Relaxed crystal structures

MgBe2N2 (I4/mcm), relaxed in r2SCAN+rVV10:
{"group": "I4/mcm", "cell": {"a": 5.619, "c": 7.265}, "sites": [["Mg", "4c", 0, 0, 0], ["Be", "8h", 0.3791, 0.8791, 0], ["N", "8h", 0.1711, 0.6711, 0]]}

NaLaBe4N4 (I4/mcm), relaxed in r2SCAN+rVV10:
{"group": "I4/mcm", "cell": {"a": 5.558, "c": 14.539}, "sites": [["La", "4a", 0, 0, 0.25], ["Na", "4c", 0, 0, 0], ["Be", "16l", 0.3725, 0.8725, 0.1221], ["N", "16l", 0.1681, 0.6681, 0.1323]]}

NaYBe4N4 (I4/mcm), relaxed in r2SCAN+rVV10:
{"group": "I4/mcm", "cell": {"a": 5.501, "c": 13.868}, "sites": [["Y", "4a", 0, 0, 0.25], ["Na", "4c", 0, 0, 0], ["Be", "16l", 0.3737, 0.8737, 0.1305], ["N", "16l", 0.1695, 0.6695, 0.1405]]}

NaYBe4N4 (I4/mcm), relaxed in r2SCAN:
{"group": "I4/mcm", "cell": {"a": 5.505, "c": 14.012}, "sites": [["Y", "4a", 0, 0, 0.25], ["Na", "4c", 0, 0, 0], ["Be", "16l", 0.3736, 0.8736, 0.1315], ["N", "16l", 0.1694, 0.6694, 0.1412]]}

KYBe4N4 (I4/mcm), relaxed in r2SCAN+rVV10:
{"group": "I4/mcm", "cell": {"a": 5.524, "c": 15.259}, "sites": [["Y", "4a", 0, 0, 0.25], ["K", "4c", 0, 0, 0], ["Be", "16l", 0.3735, 0.8735, 0.1431], ["N", "16l", 0.169, 0.669, 0.1513]]}

CaBe2N2 (I4/mcm), relaxed in r2SCAN+rVV10:
{"group": "I4/mcm", "cell": {"a": 5.52, "c": 13.812}, "sites": [["Ca", "4a", 0, 0, 0.25], ["Ca", "4c", 0, 0, 0], ["Be", "16l", 0.374, 0.874, 0.1279], ["N", "16l", 0.1697, 0.6697, 0.1275]]}

NaLiBe2N2 (I4/mcm), relaxed in r2SCAN+rVV10:
{"group": "I4/mcm", "cell": {"a": 5.628, "c": 7.299}, "sites": [["Na", "4a", 0, 0, 0.25], ["Li", "4b", 0, 0.5, 0.25], ["Be", "8h", 0.3581, 0.8581, 0], ["N", "8h", 0.1569, 0.6569, 0]]}

NaN3 (I4/mcm), relaxed in r2SCAN+rVV10:
{"group": "I4/mcm", "cell": {"a": 5.643, "c": 6.084}, "sites": [["Na", "4a", 0, 0, 0.25], ["N", "4d", 0, 0.5, 0], ["N", "8h", 0.147, 0.647, 0]]}

KYBe4N4 (I4/mcm), relaxed in r2SCAN+rVV10:
{"group": "I4/mcm", "cell": {"a": 5.5, "c": 15.497}, "sites": [["K", "4a", 0, 0, 0.25], ["Y", "4c", 0, 0, 0], ["Be", "16l", 0.373, 0.873, 0.1105], ["N", "16l", 0.1692, 0.6692, 0.1016]]}

KYBe4N4 (P4/nbm), relaxed in r2SCAN+rVV10:
{"group": "P4/nbm", "origin": 1, "cell": {"a": 5.525, "c": 7.604}, "sites": [["Y", "2a", 0, 0, 0], ["K", "2b", 0, 0, 0.5], ["Be", "8m", 0.3735, 0.8735, 0.2145], ["N", "8m", 0.169, 0.669, 0.1982]]}

KYBe4N4 (P4/mcc), relaxed in r2SCAN+rVV10:
{"group": "P4/mcc", "cell": {"a": 5.566, "c": 6.95}, "sites": [["Y", "2a", 0, 0, 0.25], ["K", "2c", 0.5, 0.5, 0.25], ["Be", "8m", 0.1319, 0.379, 0], ["N", "8m", 0.3184, 0.1557, 0]]}
